Relaxed structures: In0.5625Ga0.4375As/In0.625Al0.375As0.5P0.5 on InP(001)

Each layer is strained to the substrate's lattice, and an alloy is one quasirandom cell.

A superlattice of the two layers (Al11As36Ga11In26P12), relaxed in r2SCAN:
96
Lattice="8.3226 0 0 0 8.3226 0 0 0 34.9586" pbc="T T T"
In 8.268 0.011 0.747
In 8.289 4.146 0.682
In 4.212 0.042 0.751
Ga 4.207 4.115 0.751
As 2.163 4.223 2.128
As 6.171 4.124 2.249
As 2.077 8.238 2.272
As 6.241 0.028 2.412
Ga 2.096 6.179 3.629
In 2.086 2.122 3.707
Ga 6.233 2.134 3.731
Ga 6.226 6.185 3.657
As 0.002 6.138 5.016
As 4.158 6.148 5.037
As 4.263 2.174 5.182
As 8.219 2.179 5.173
Ga 4.192 4.206 6.563
Ga 8.288 4.207 6.562
In 4.194 8.279 6.584
In 8.282 8.275 6.59
As 2.082 4.173 7.887
As 6.237 4.271 8.003
As 2.088 0.006 8.103
As 6.225 8.217 8.216
In 6.222 2.144 9.591
In 2.104 2.157 9.583
In 2.102 6.183 9.578
Ga 6.226 6.182 9.58
As 8.219 6.203 11.006
As 0.005 2.104 11.134
As 4.269 6.135 11.091
As 4.16 2.196 11.222
Ga 4.201 4.212 12.639
In 4.191 8.282 12.635
In 8.286 8.271 12.612
In 8.288 4.2 12.68
As 2.197 4.283 14.081
As 6.125 4.178 14.189
As 2.065 8.2 14.169
As 6.251 8.313 14.259
In 2.107 2.109 15.564
Ga 6.206 2.101 15.566
Ga 2.101 6.209 15.614
Ga 6.217 6.226 15.616
As 8.206 2.217 16.978
As 8.313 6.113 16.975
As 4.165 6.319 17.03
As 4.269 2 17.06
In 8.281 0.014 18.397
Al 4.207 0.002 18.48
Al 8.24 4.148 18.497
In 4.233 4.164 18.554
As 2.157 0.115 19.837
As 1.951 4.052 19.893
P 6.373 4.166 20.009
As 6.172 8.31 19.974
Al 2.057 2.061 21.34
Al 6.267 2.109 21.307
Al 6.312 6.207 21.308
In 2.012 6.268 21.303
P 4.171 2.106 22.544
P 8.309 1.981 22.641
As 4.262 6.215 22.654
P 8.213 6.34 22.742
Al 8.255 0.022 24.059
In 4.218 0.068 24.107
In 8.305 4.138 24.106
In 4.167 4.089 24.156
As 1.953 0.018 25.494
P 6.37 0.032 25.515
P 2.067 4.144 25.593
P 6.247 4.142 25.612
In 6.274 6.272 27.023
In 2.009 2.102 27.112
In 6.313 2.063 27.064
In 2.055 6.224 27.069
As 4.186 1.973 28.583
P 8.294 2.184 28.649
As 4.179 6.351 28.614
As 8.307 6.138 28.681
Al 4.188 0.021 30.062
In 8.307 0.062 30.075
In 4.231 4.145 30.065
Al 8.256 4.088 30.072
As 1.985 4.041 31.448
As 2.199 0.118 31.501
P 6.349 4.134 31.54
As 6.136 0.014 31.579
Al 6.283 6.175 32.84
Al 6.232 2.137 32.914
In 2.059 6.223 32.894
Al 2.11 2.105 32.954
P 8.32 2.058 34.153
P 8.2 6.259 34.219
P 4.182 2.195 34.252
As 4.294 6.126 34.295
